Relaxed structures from a DFT study of these cases:
- a 2-atom Ti cluster on bare cubic TaN(100), distorted
- a single Ti adatom on bare cubic TaN(100), distorted
- a 3-atom Ti cluster on bare cubic TaN(100), distorted
- a 4-atom Ti cluster on bare cubic TaN(100), distorted
- a 5-atom Ti cluster on bare cubic TaN(100), distorted
- a 6-atom Ti cluster on bare cubic TaN(100), distorted

They can include metastable forms and reference structures, such as a clean host or a free molecule. Learned potentials proposed many of the starting structures, and made any amorphous part.

A slab (N48Ta48Ti5, net moment 0.6 μB), relaxed in PBEsol with the first 32 atoms held:
101
Lattice="12.4087 0 0 0 12.4087 0 0 0 23.4" pbc="T T F"
N 0 0 2
N 3.102 0 2
N 6.204 0 2
N 9.307 0 2
Ta 1.551 1.551 2
Ta 4.653 1.551 2
Ta 7.755 1.551 2
Ta 10.858 1.551 2
N 0 3.102 2
N 3.102 3.102 2
N 6.204 3.102 2
N 9.307 3.102 2
Ta 1.551 4.653 2
Ta 4.653 4.653 2
Ta 7.755 4.653 2
Ta 10.858 4.653 2
N 0 6.204 2
N 3.102 6.204 2
N 6.204 6.204 2
N 9.307 6.204 2
Ta 1.551 7.755 2
Ta 4.653 7.755 2
Ta 7.755 7.755 2
Ta 10.858 7.755 2
N 0 9.306 2
N 3.102 9.306 2
N 6.204 9.306 2
N 9.307 9.306 2
Ta 1.551 10.858 2
Ta 4.653 10.858 2
Ta 7.755 10.858 2
Ta 10.858 10.858 2
N 4.499 1.522 4.109
N 10.701 1.523 4.12
N 1.712 1.566 4.114
N 7.936 1.565 4.117
N 1.396 4.644 4.117
N 7.594 4.624 4.111
N 4.833 4.661 4.119
N 11.026 4.687 4.126
N 4.492 7.734 4.134
N 10.684 7.735 4.114
N 1.728 7.763 4.109
N 7.919 7.782 4.11
Ta 6.189 9.16 4.144
N 1.378 10.837 4.117
N 7.596 10.828 4.128
N 4.823 10.881 4.064
N 11.028 10.877 4.11
Ta 3.073 12.244 4.118
Ta 0.021 0.145 4.176
Ta 6.225 0.133 4.194
Ta 6.204 2.951 4.185
Ta 12.395 2.971 4.173
Ta 3.121 3.213 4.182
Ta 9.336 3.224 4.186
Ta 3.115 6.073 4.196
Ta 9.295 6.072 4.17
Ta 0.013 6.346 4.177
Ta 6.215 6.349 4.174
Ta 12.404 9.175 4.164
Ta 3.12 9.454 4.171
Ta 9.306 9.457 4.183
Ta 9.303 12.265 4.196
N 3.079 0.059 6.213
Ta 7.806 1.612 6.216
Ta 7.772 4.63 6.205
Ta 1.57 4.661 6.206
Ta 4.643 4.654 6.205
Ta 10.833 4.65 6.218
Ta 7.79 7.633 6.241
Ta 1.458 7.667 6.214
Ta 10.854 7.753 6.203
Ta 1.477 1.712 6.308
Ta 4.723 1.671 6.294
Ta 10.837 1.657 6.251
Ta 4.676 7.635 6.321
N 6.258 9.281 6.256
Ta 4.629 10.829 6.26
Ta 10.784 10.779 6.258
Ta 7.863 10.925 6.322
N 0.001 12.405 6.295
N 6.23 0.043 6.428
N 3.099 9.172 6.416
N 12.387 9.246 6.441
Ta 1.561 10.73 6.37
N 9.357 0.05 6.483
N 3.104 3.131 6.504
N 6.24 3.136 6.548
N 12.382 3.204 6.515
N 6.227 6.133 6.501
N 3.093 6.191 6.537
N 12.37 6.179 6.536
N 9.288 9.259 6.495
N 9.312 3.131 6.62
N 9.322 6.183 6.571
Ti 3.026 12.369 8.147
Ti 6.202 9.389 8.182
Ti 0.259 12.242 8.176
Ti 3.51 9.717 8.344
Ti 5.727 11.938 8.334

A slab (N48Ta48Ti5), relaxed in PBEsol with the first 32 atoms held:
101
Lattice="12.4087 0 0 0 12.4087 0 0 0 23.4" pbc="T T F"
N 0 0 2
N 3.102 0 2
N 6.204 0 2
N 9.307 0 2
Ta 1.551 1.551 2
Ta 4.653 1.551 2
Ta 7.755 1.551 2
Ta 10.858 1.551 2
N 0 3.102 2
N 3.102 3.102 2
N 6.204 3.102 2
N 9.307 3.102 2
Ta 1.551 4.653 2
Ta 4.653 4.653 2
Ta 7.755 4.653 2
Ta 10.858 4.653 2
N 0 6.204 2
N 3.102 6.204 2
N 6.204 6.204 2
N 9.307 6.204 2
Ta 1.551 7.755 2
Ta 4.653 7.755 2
Ta 7.755 7.755 2
Ta 10.858 7.755 2
N 0 9.306 2
N 3.102 9.306 2
N 6.204 9.306 2
N 9.307 9.306 2
Ta 1.551 10.858 2
Ta 4.653 10.858 2
Ta 7.755 10.858 2
Ta 10.858 10.858 2
N 4.812 1.539 4.113
N 11.023 1.546 4.114
N 1.376 1.567 4.114
N 7.583 1.558 4.118
Ta 6.194 3.259 4.146
N 1.723 4.637 4.112
N 7.903 4.646 4.122
N 4.479 4.661 4.101
N 10.694 4.667 4.115
Ta 6.205 6.046 4.146
N 4.812 7.744 4.112
N 11.024 7.742 4.114
N 1.377 7.773 4.115
N 7.584 7.768 4.118
N 1.713 10.84 4.11
N 7.916 10.848 4.117
N 4.478 10.866 4.118
N 10.687 10.873 4.113
Ta 3.091 0.131 4.19
Ta 9.303 0.145 4.196
Ta 3.119 2.967 4.185
Ta 9.299 2.97 4.155
Ta 12.392 3.25 4.162
Ta 12.405 6.062 4.166
Ta 3.105 6.333 4.193
Ta 9.287 6.34 4.154
Ta 3.105 9.17 4.187
Ta 9.313 9.165 4.194
Ta 6.194 9.436 4.171
Ta 12.392 9.444 4.167
Ta 6.207 12.279 4.173
Ta 12.406 12.277 4.171
Ta 1.586 1.527 6.202
Ta 1.569 4.664 6.194
Ta 1.585 7.75 6.204
Ta 1.563 10.874 6.196
Ta 4.636 10.862 6.207
Ta 7.763 10.866 6.204
Ta 10.864 10.855 6.2
Ta 7.806 1.423 6.296
Ta 4.563 1.478 6.259
Ta 10.817 1.48 6.277
N 6.195 3.059 6.28
N 9.315 3.126 6.284
Ta 4.558 4.663 6.307
Ta 11.021 4.65 6.293
N 9.32 6.181 6.284
N 6.204 6.252 6.28
Ta 4.565 7.814 6.257
Ta 10.812 7.835 6.276
Ta 7.814 7.885 6.3
N 0.052 3.069 6.441
Ta 7.744 4.655 6.405
N 0.006 0 6.51
N 3.069 3.086 6.504
N 0.037 6.24 6.455
N 3.069 6.218 6.536
N 0.015 9.311 6.49
N 6.19 9.334 6.472
N 9.326 9.39 6.545
N 9.33 12.333 6.548
N 6.191 12.382 6.484
N 3.078 9.33 6.567
N 3.083 12.379 6.602
Ti 6.175 3.101 8.232
Ti 9.318 3.084 8.247
Ti 6.181 6.209 8.235
Ti 9.319 6.224 8.247
Ti 7.78 4.653 9.226

A slab (N48Ta48Ti5), relaxed in PBEsol with the first 32 atoms held:
101
Lattice="12.4087 0 0 0 12.4087 0 0 0 23.4" pbc="T T F"
N 0 0 2
N 3.102 0 2
N 6.204 0 2
N 9.307 0 2
Ta 1.551 1.551 2
Ta 4.653 1.551 2
Ta 7.755 1.551 2
Ta 10.858 1.551 2
N 0 3.102 2
N 3.102 3.102 2
N 6.204 3.102 2
N 9.307 3.102 2
Ta 1.551 4.653 2
Ta 4.653 4.653 2
Ta 7.755 4.653 2
Ta 10.858 4.653 2
N 0 6.204 2
N 3.102 6.204 2
N 6.204 6.204 2
N 9.307 6.204 2
Ta 1.551 7.755 2
Ta 4.653 7.755 2
Ta 7.755 7.755 2
Ta 10.858 7.755 2
N 0 9.306 2
N 3.102 9.306 2
N 6.204 9.306 2
N 9.307 9.306 2
Ta 1.551 10.858 2
Ta 4.653 10.858 2
Ta 7.755 10.858 2
Ta 10.858 10.858 2
N 7.781 4.534 4.038
Ta 6.371 0.02 4.135
N 4.645 1.369 4.07
N 10.843 1.39 4.114
N 1.544 1.71 4.104
Ta 9.461 3.108 4.144
N 1.576 4.478 4.123
N 10.865 4.845 4.128
N 4.643 7.579 4.099
N 10.902 7.614 4.128
N 1.561 7.932 4.121
N 7.669 7.886 4.074
N 1.568 10.688 4.128
N 7.732 10.689 4.081
N 4.646 11.041 4.092
N 10.826 10.987 4.136
Ta 2.922 12.392 4.114
Ta 9.153 0.001 4.151
N 7.809 1.693 4.162
Ta 3.27 3.101 4.172
Ta 6.142 3.095 4.187
Ta 12.277 3.125 4.202
N 4.622 4.779 4.172
Ta 0.155 6.207 4.176
Ta 2.949 6.204 4.176
Ta 6.271 6.163 4.218
Ta 9.197 6.255 4.156
Ta 3.235 9.293 4.182
Ta 6.038 9.286 4.168
Ta 9.405 9.271 4.175
Ta 12.301 9.316 4.216
Ta 0.11 12.393 4.178
Ta 1.444 1.541 6.189
Ta 4.529 1.479 6.194
Ta 10.945 1.544 6.245
Ta 7.861 4.722 6.183
Ta 4.621 7.884 6.219
Ta 7.911 7.91 6.211
Ta 1.481 10.847 6.212
Ta 4.641 10.802 6.171
Ta 10.914 10.801 6.228
Ta 7.808 10.905 6.162
N 9.306 0.017 6.347
N 9.298 3.012 6.277
Ta 1.481 4.568 6.272
Ta 10.963 4.663 6.31
N 3.101 6.149 6.28
Ta 1.492 7.841 6.262
Ta 10.97 7.869 6.251
Ta 7.405 1.795 6.45
N 3.011 3.029 6.401
Ta 4.78 4.374 6.386
N 9.439 6.294 6.377
N 6.225 9.372 6.424
N 3.026 12.364 6.435
N 6.205 12.363 6.39
N 0.007 6.23 6.472
N 3.052 9.383 6.502
N 0.011 3.075 6.613
N 9.372 9.41 6.623
N 12.378 12.381 6.578
N 0.035 9.343 6.734
N 5.69 2.504 7.436
Ti 6.242 6.438 7.845
Ti 9.281 3.231 8.2
Ti 3.41 6.036 8.167
Ti 8.88 5.898 8.275
Ti 6.575 3.828 8.482
N 4.996 5.061 8.487

A slab (N48Ta48Ti5, net moment 1.6 μB), relaxed in r2SCAN+rVV10 with the first 32 atoms held:
101
Lattice="12.4087 0 0 0 12.4087 0 0 0 23.4" pbc="T T F"
N 0 0 2
N 3.102 0 2
N 6.204 0 2
N 9.307 0 2
Ta 1.551 1.551 2
Ta 4.653 1.551 2
Ta 7.755 1.551 2
Ta 10.858 1.551 2
N 0 3.102 2
N 3.102 3.102 2
N 6.204 3.102 2
N 9.307 3.102 2
Ta 1.551 4.653 2
Ta 4.653 4.653 2
Ta 7.755 4.653 2
Ta 10.858 4.653 2
N 0 6.204 2
N 3.102 6.204 2
N 6.204 6.204 2
N 9.307 6.204 2
Ta 1.551 7.755 2
Ta 4.653 7.755 2
Ta 7.755 7.755 2
Ta 10.858 7.755 2
N 0 9.306 2
N 3.102 9.306 2
N 6.204 9.306 2
N 9.307 9.306 2
Ta 1.551 10.858 2
Ta 4.653 10.858 2
Ta 7.755 10.858 2
Ta 10.858 10.858 2
N 4.664 1.39 4.127
N 10.88 1.359 4.096
N 1.555 1.717 4.139
N 7.762 1.745 4.124
N 1.572 4.474 4.139
N 7.805 4.466 4.13
N 4.612 4.834 4.125
N 10.829 4.835 4.138
Ta 2.931 6.215 4.132
N 4.649 7.553 4.088
N 10.843 7.58 4.105
N 7.743 7.926 4.085
Ta 6.016 9.283 4.147
N 1.557 10.666 4.123
N 7.739 10.683 4.11
N 4.672 11.023 4.092
N 10.851 11.031 4.141
Ta 2.946 12.4 4.129
Ta 6.359 0.017 4.185
Ta 9.153 -0.001 4.221
Ta 3.28 3.09 4.165
Ta 6.06 3.123 4.195
Ta 9.492 3.094 4.153
Ta 12.27 3.113 4.176
Ta 0.124 6.203 4.246
Ta 6.328 6.196 4.223
Ta 9.143 6.212 4.21
N 1.545 7.934 4.156
Ta 3.272 9.293 4.174
Ta 9.457 9.308 4.162
Ta 12.272 9.31 4.205
Ta 0.155 12.389 4.23
N 3.104 0.044 6.231
Ta 10.845 1.521 6.196
Ta 7.866 1.56 6.215
Ta 7.738 4.68 6.215
Ta 10.897 4.703 6.23
Ta 10.889 7.726 6.212
Ta 10.882 10.891 6.225
Ta 1.373 1.491 6.318
N 3.025 3.115 6.283
Ta 4.794 4.581 6.302
Ta 1.422 4.785 6.283
Ta 7.804 7.636 6.25
Ta 1.401 7.653 6.288
N 2.989 9.282 6.329
N 6.313 9.299 6.265
Ta 1.409 10.931 6.336
Ta 7.886 10.93 6.311
N 6.276 0.031 6.41
Ta 4.788 1.665 6.391
N 3.094 6.193 6.363
Ta 4.646 7.741 6.35
N 9.329 9.295 6.441
Ta 4.643 10.837 6.355
N 6.375 3.097 6.497
N 9.353 3.139 6.501
N 12.376 3.109 6.495
N 12.389 9.311 6.542
N 9.349 0.009 6.634
N 6.189 6.182 6.567
N 9.318 6.181 6.585
N 12.304 0.005 6.664
N 12.325 6.209 6.791
Ti 3.188 0.112 8.2
Ti 3.132 2.889 8.212
Ti 6.136 9.354 8.203
Ti 3.394 9.561 8.27
Ti 5.835 12.053 8.368

A slab (N48Ta48Ti5, net moment 1.9 μB), relaxed in RPBE with the first 32 atoms held:
101
Lattice="12.4087 0 0 0 12.4087 0 0 0 23.4" pbc="T T F"
N 0 0 2
N 3.102 0 2
N 6.204 0 2
N 9.307 0 2
Ta 1.551 1.551 2
Ta 4.653 1.551 2
Ta 7.755 1.551 2
Ta 10.858 1.551 2
N 0 3.102 2
N 3.102 3.102 2
N 6.204 3.102 2
N 9.307 3.102 2
Ta 1.551 4.653 2
Ta 4.653 4.653 2
Ta 7.755 4.653 2
Ta 10.858 4.653 2
N 0 6.204 2
N 3.102 6.204 2
N 6.204 6.204 2
N 9.307 6.204 2
Ta 1.551 7.755 2
Ta 4.653 7.755 2
Ta 7.755 7.755 2
Ta 10.858 7.755 2
N 0 9.306 2
N 3.102 9.306 2
N 6.204 9.306 2
N 9.307 9.306 2
Ta 1.551 10.858 2
Ta 4.653 10.858 2
Ta 7.755 10.858 2
Ta 10.858 10.858 2
N 10.864 1.39 4.137
N 7.774 1.712 4.13
N 4.629 4.796 4.145
N 4.635 10.998 4.094
Ta 2.956 0.021 4.177
N 4.638 1.409 4.21
N 1.537 1.713 4.17
Ta 3.253 3.082 4.245
Ta 6.061 3.087 4.197
Ta 9.47 3.128 4.163
Ta 12.29 3.128 4.228
N 1.57 4.489 4.194
N 7.767 4.489 4.161
N 10.844 4.82 4.172
Ta 2.968 6.209 4.219
N 4.652 7.599 4.166
N 10.845 7.594 4.169
N 1.537 7.906 4.192
N 7.752 7.886 4.153
Ta 3.229 9.275 4.202
Ta 6.095 9.303 4.178
Ta 9.424 9.297 4.202
N 1.565 10.691 4.184
N 7.762 10.711 4.207
N 10.838 11.011 4.152
Ta 9.145 12.386 4.182
Ta 0.097 6.196 4.254
Ta 6.297 6.207 4.278
Ta 9.184 6.198 4.305
Ta 12.295 9.298 4.252
Ta 0.138 12.384 4.275
Ta 6.296 12.402 4.3
N 3.109 0.037 6.312
Ta 7.833 1.61 6.333
Ta 10.887 1.551 6.262
Ta 7.802 4.738 6.304
Ta 10.906 4.731 6.333
Ta 10.925 7.675 6.325
Ta 4.584 10.78 6.318
Ta 10.847 10.815 6.274
Ta 1.382 1.477 6.399
N 3.152 3.017 6.378
Ta 1.437 4.741 6.384
Ta 4.755 4.654 6.361
Ta 1.428 7.617 6.368
Ta 7.887 7.682 6.363
N 6.295 9.29 6.351
Ta 1.412 10.85 6.435
N 6.28 3.138 6.486
Ta 4.62 7.693 6.452
N 2.975 9.223 6.487
N 9.319 9.305 6.468
N 9.318 12.367 6.505
Ta 5.019 1.285 6.638
N 12.373 3.114 6.607
N 9.367 3.153 6.562
N 3.088 6.172 6.579
N 6.238 6.199 6.687
N 12.385 9.272 6.68
Ta 7.459 11.182 6.651
N 12.283 12.38 6.694
N 9.351 6.201 6.81
N 12.391 6.172 7.043
N 6.792 0.546 7.722
Ti 3.033 0.014 8.311
Ti 3.238 2.822 8.29
Ti 6.109 9.17 8.331
Ti 3.464 9.639 8.487
Ti 5.571 11.796 8.76

A slab (N48Ta48Ti5, net moment 0.2 μB), relaxed in r2SCAN+rVV10 with the first 32 atoms held:
101
Lattice="12.4087 0 0 0 12.4087 0 0 0 23.4" pbc="T T F"
N 0 0 2
N 3.102 0 2
N 6.204 0 2
N 9.307 0 2
Ta 1.551 1.551 2
Ta 4.653 1.551 2
Ta 7.755 1.551 2
Ta 10.858 1.551 2
N 0 3.102 2
N 3.102 3.102 2
N 6.204 3.102 2
N 9.307 3.102 2
Ta 1.551 4.653 2
Ta 4.653 4.653 2
Ta 7.755 4.653 2
Ta 10.858 4.653 2
N 0 6.204 2
N 3.102 6.204 2
N 6.204 6.204 2
N 9.307 6.204 2
Ta 1.551 7.755 2
Ta 4.653 7.755 2
Ta 7.755 7.755 2
Ta 10.858 7.755 2
N 0 9.306 2
N 3.102 9.306 2
N 6.204 9.306 2
N 9.307 9.306 2
Ta 1.551 10.858 2
Ta 4.653 10.858 2
Ta 7.755 10.858 2
Ta 10.858 10.858 2
N 1.346 1.537 4.112
N 4.813 1.518 4.121
N 11.026 1.504 4.113
N 7.551 1.58 4.1
Ta 6.158 3.282 4.142
N 7.89 4.628 4.134
N 4.448 4.703 4.12
N 10.676 4.657 4.119
Ta 12.387 6.039 4.126
Ta 9.272 6.34 4.144
Ta 3.093 6.384 4.125
N 4.815 7.745 4.146
N 11.01 7.728 4.138
N 1.347 7.753 4.137
N 7.575 7.77 4.121
N 7.926 10.843 4.141
N 1.723 10.875 4.128
N 4.461 10.904 4.109
N 10.652 10.888 4.099
Ta 12.397 12.219 4.144
Ta 3.08 0.191 4.157
Ta 9.277 0.185 4.179
Ta 9.307 2.937 4.173
Ta 3.097 2.987 4.23
N 1.707 4.67 4.154
Ta 6.2 6.04 4.153
Ta 3.092 9.201 4.247
Ta 9.309 9.166 4.247
Ta 6.189 9.442 4.207
Ta 12.384 9.442 4.197
Ta 6.204 12.237 4.152
Ta 12.378 3.212 4.261
Ta 1.601 1.599 6.213
Ta 1.482 4.592 6.23
Ta 1.635 7.86 6.231
Ta 1.601 10.78 6.226
Ta 4.631 10.79 6.213
Ta 7.792 10.783 6.222
Ta 10.866 10.82 6.193
Ta 7.806 1.399 6.298
Ta 4.571 1.637 6.293
Ta 10.899 1.633 6.341
N 6.263 3.042 6.277
N 9.264 3.128 6.301
Ta 10.993 4.575 6.303
N 9.323 6.18 6.284
N 6.181 6.257 6.282
Ta 4.525 7.893 6.292
Ta 7.836 7.916 6.318
Ta 10.808 7.873 6.312
Ta 4.583 4.544 6.351
N 0.028 6.225 6.372
N 3.065 6.211 6.38
N 0.016 12.388 6.402
N 6.197 12.368 6.398
N 3.104 0.009 6.478
Ta 7.73 4.656 6.471
N 9.359 12.365 6.454
N 3.016 3.138 6.63
N 0.009 9.293 6.581
N 6.199 9.309 6.554
N 0.074 3.034 6.654
N 9.343 9.401 6.706
N 3.091 9.369 6.8
Ti 6.169 6.25 8.24
Ti 6.185 3.079 8.268
Ti 9.326 3.071 8.284
Ti 9.347 6.223 8.266
Ti 7.749 4.677 9.312

A slab (N48Ta48Ti5, net moment 0.8 μB), relaxed in RPBE with the first 32 atoms held:
101
Lattice="12.4087 0 0 0 12.4087 0 0 0 23.4" pbc="T T F"
N 0 0 2
N 3.102 0 2
N 6.204 0 2
N 9.307 0 2
Ta 1.551 1.551 2
Ta 4.653 1.551 2
Ta 7.755 1.551 2
Ta 10.858 1.551 2
N 0 3.102 2
N 3.102 3.102 2
N 6.204 3.102 2
N 9.307 3.102 2
Ta 1.551 4.653 2
Ta 4.653 4.653 2
Ta 7.755 4.653 2
Ta 10.858 4.653 2
N 0 6.204 2
N 3.102 6.204 2
N 6.204 6.204 2
N 9.307 6.204 2
Ta 1.551 7.755 2
Ta 4.653 7.755 2
Ta 7.755 7.755 2
Ta 10.858 7.755 2
N 0 9.306 2
N 3.102 9.306 2
N 6.204 9.306 2
N 9.307 9.306 2
Ta 1.551 10.858 2
Ta 4.653 10.858 2
Ta 7.755 10.858 2
Ta 10.858 10.858 2
N 4.482 4.652 4.134
N 1.381 1.549 4.174
N 7.589 1.549 4.163
N 4.804 1.555 4.152
N 11.018 1.553 4.152
Ta 9.297 2.968 4.2
Ta 12.396 3.234 4.235
Ta 6.198 3.256 4.185
N 1.717 4.655 4.155
N 7.896 4.651 4.184
N 10.692 4.654 4.151
Ta 6.197 6.054 4.188
Ta 12.397 6.058 4.203
Ta 3.113 6.333 4.249
Ta 9.287 6.337 4.197
N 1.379 7.746 4.169
N 11.012 7.743 4.159
N 4.807 7.757 4.159
N 7.587 7.757 4.166
Ta 6.2 9.431 4.228
Ta 12.395 9.432 4.228
N 1.703 10.857 4.158
N 4.483 10.854 4.164
N 7.911 10.86 4.167
N 10.686 10.857 4.168
Ta 6.193 12.282 4.225
Ta 12.398 12.272 4.22
Ta 3.095 0.124 4.25
Ta 9.311 0.137 4.281
Ta 3.109 2.978 4.276
Ta 3.093 9.184 4.264
Ta 9.307 9.172 4.283
Ta 1.586 1.54 6.312
Ta 1.567 4.63 6.285
Ta 1.594 7.792 6.306
Ta 1.579 10.839 6.304
Ta 4.604 10.847 6.308
Ta 7.777 10.853 6.305
Ta 10.843 10.856 6.308
Ta 7.805 1.422 6.4
Ta 4.556 1.481 6.368
Ta 10.819 1.477 6.391
N 6.201 3.06 6.363
N 9.305 3.126 6.376
Ta 4.543 4.64 6.4
Ta 11.007 4.639 6.391
N 6.192 6.245 6.363
N 9.314 6.183 6.37
Ta 4.552 7.843 6.367
Ta 7.798 7.889 6.401
Ta 10.813 7.853 6.386
N 0.038 6.236 6.518
N 0.038 3.055 6.579
Ta 7.744 4.655 6.565
N 3.059 6.22 6.638
N 6.184 9.339 6.604
N 0.011 12.397 6.616
N 6.183 12.377 6.575
N 3.062 3.083 6.698
N 0.007 9.31 6.651
N 9.319 9.386 6.749
N 9.324 12.335 6.721
N 3.078 9.332 6.819
N 3.076 12.386 6.762
Ti 6.144 3.08 8.377
Ti 9.34 3.056 8.396
Ti 6.146 6.227 8.374
Ti 9.345 6.251 8.39
Ti 7.774 4.654 9.43

A slab (N48Ta48Ti6, net moment 0.7 μB), relaxed in PBEsol with the first 32 atoms held:
102
Lattice="12.4087 0 0 0 12.4087 0 0 0 23.4" pbc="T T F"
N 0 0 2
N 3.102 0 2
N 6.204 0 2
N 9.307 0 2
Ta 1.551 1.551 2
Ta 4.653 1.551 2
Ta 7.755 1.551 2
Ta 10.858 1.551 2
N 0 3.102 2
N 3.102 3.102 2
N 6.204 3.102 2
N 9.307 3.102 2
Ta 1.551 4.653 2
Ta 4.653 4.653 2
Ta 7.755 4.653 2
Ta 10.858 4.653 2
N 0 6.204 2
N 3.102 6.204 2
N 6.204 6.204 2
N 9.307 6.204 2
Ta 1.551 7.755 2
Ta 4.653 7.755 2
Ta 7.755 7.755 2
Ta 10.858 7.755 2
N 0 9.306 2
N 3.102 9.306 2
N 6.204 9.306 2
N 9.307 9.306 2
Ta 1.551 10.858 2
Ta 4.653 10.858 2
Ta 7.755 10.858 2
Ta 10.858 10.858 2
N 4.643 1.382 4.122
N 10.847 1.381 4.123
N 1.545 1.697 4.131
N 7.752 1.706 4.121
N 1.534 4.498 4.126
N 7.744 4.486 4.11
N 4.649 4.812 4.121
N 10.855 4.812 4.104
Ta 0.142 6.209 4.138
N 4.639 7.592 4.125
N 10.841 7.59 4.108
N 1.55 7.918 4.118
N 7.766 7.915 4.113
N 1.546 10.691 4.113
N 7.76 10.688 4.118
N 4.642 11.014 4.126
N 10.851 11.018 4.114
Ta 2.942 12.407 4.149
Ta 0.148 -0.001 4.151
Ta 3.224 3.101 4.152
Ta 6.058 3.097 4.192
Ta 9.443 3.099 4.2
Ta 12.275 3.084 4.156
Ta 2.945 6.196 4.165
Ta 6.327 6.204 4.164
Ta 9.162 6.194 4.155
Ta 3.228 9.307 4.18
Ta 6.08 9.303 4.196
Ta 9.444 9.309 4.183
Ta 12.284 9.311 4.196
Ta 6.322 12.401 4.169
Ta 9.167 12.399 4.158
Ta 7.749 1.583 6.205
Ta 7.766 4.635 6.198
Ta 7.733 7.802 6.204
Ta 10.847 7.806 6.2
Ta 7.727 10.827 6.213
N 12.363 0.006 6.299
Ta 4.791 1.601 6.299
Ta 10.72 1.601 6.306
N 0.001 3.103 6.303
N 3.077 3.098 6.269
Ta 4.769 4.595 6.311
Ta 10.78 4.607 6.268
N 3.199 6.238 6.299
Ta 1.487 7.74 6.282
Ta 4.775 7.872 6.255
Ta 1.514 10.744 6.319
Ta 4.751 10.778 6.268
Ta 10.841 10.78 6.26
N 3.133 12.395 6.29
Ta 1.541 1.54 6.428
Ta 1.482 4.785 6.372
N 12.278 6.226 6.366
N 3.116 9.274 6.448
N 9.268 12.388 6.445
N 6.238 6.213 6.468
N 9.284 6.224 6.466
N 6.238 12.407 6.493
N 6.292 3.111 6.577
N 9.232 3.113 6.579
N 9.291 9.306 6.567
N 12.387 9.251 6.576
N 6.264 9.32 6.703
Ti 3.125 3.208 8.225
Ti 2.967 6.002 8.196
Ti 3.092 12.371 8.243
Ti 12.397 3.107 8.285
Ti 12.388 12.385 8.259
Ti 1.538 1.558 9.242

A slab (N48Ta48Ti6), relaxed in PBEsol with the first 32 atoms held:
102
Lattice="12.4087 0 0 0 12.4087 0 0 0 23.4" pbc="T T F"
N 0 0 2
N 3.102 0 2
N 6.204 0 2
N 9.307 0 2
Ta 1.551 1.551 2
Ta 4.653 1.551 2
Ta 7.755 1.551 2
Ta 10.858 1.551 2
N 0 3.102 2
N 3.102 3.102 2
N 6.204 3.102 2
N 9.307 3.102 2
Ta 1.551 4.653 2
Ta 4.653 4.653 2
Ta 7.755 4.653 2
Ta 10.858 4.653 2
N 0 6.204 2
N 3.102 6.204 2
N 6.204 6.204 2
N 9.307 6.204 2
Ta 1.551 7.755 2
Ta 4.653 7.755 2
Ta 7.755 7.755 2
Ta 10.858 7.755 2
N 0 9.306 2
N 3.102 9.306 2
N 6.204 9.306 2
N 9.307 9.306 2
Ta 1.551 10.858 2
Ta 4.653 10.858 2
Ta 7.755 10.858 2
Ta 10.858 10.858 2
N 1.518 10.712 4.049
Ta 2.947 0.003 4.135
N 4.656 1.388 4.119
N 10.87 1.429 4.08
N 1.545 1.711 4.072
N 7.749 1.727 4.128
Ta 3.234 3.106 4.146
Ta 9.472 3.111 4.148
N 7.779 4.502 4.119
N 4.625 4.833 4.123
Ta 0.161 6.164 4.123
Ta 9.172 6.215 4.143
N 4.664 7.615 4.13
N 10.879 7.585 4.087
N 1.488 7.919 4.114
N 7.739 7.922 4.111
Ta 12.233 9.343 4.133
N 7.782 10.709 4.121
N 4.619 11.005 4.125
N 10.812 11.043 4.093
Ta 0.098 0.026 4.234
Ta 9.159 0.027 4.162
Ta 6.091 3.112 4.193
N 1.608 4.503 4.15
N 10.844 4.811 4.158
Ta 2.95 6.238 4.154
Ta 6.328 6.206 4.183
Ta 3.197 9.294 4.187
Ta 6.077 9.326 4.201
Ta 9.435 9.304 4.168
Ta 6.327 12.401 4.174
Ta 12.329 3.119 4.299
Ta 4.788 1.643 6.243
Ta 4.719 4.622 6.206
Ta 7.699 4.664 6.205
N 12.398 6.37 6.243
Ta 4.78 7.755 6.239
Ta 7.7 7.759 6.2
Ta 10.714 7.78 6.203
N 12.405 9.227 6.239
Ta 1.585 10.837 6.23
Ta 7.682 10.758 6.249
Ta 1.692 1.582 6.272
Ta 7.666 1.618 6.272
Ta 10.761 1.581 6.264
Ta 1.634 7.675 6.283
Ta 4.8 10.797 6.32
Ta 10.823 10.777 6.264
N 3.234 12.396 6.267
N 9.205 12.38 6.326
N 3.167 3.169 6.413
N 9.269 3.188 6.396
Ta 1.469 4.605 6.37
Ta 10.956 4.6 6.379
N 3.14 6.157 6.407
N 9.299 6.18 6.442
N 3.189 9.264 6.41
N 6.216 0.003 6.479
N 9.22 9.264 6.482
N 6.207 6.198 6.608
N 6.237 3.159 6.672
N 6.239 9.254 6.698
N 12.394 4.397 7.76
Ti 0.006 12.289 7.981
Ti 9.566 0.075 8.236
Ti 0.024 2.6 8.179
Ti 0.131 9.492 8.164
Ti 2.844 12.298 8.175
Ti 2.745 9.658 8.297
N 10.98 1.272 8.419
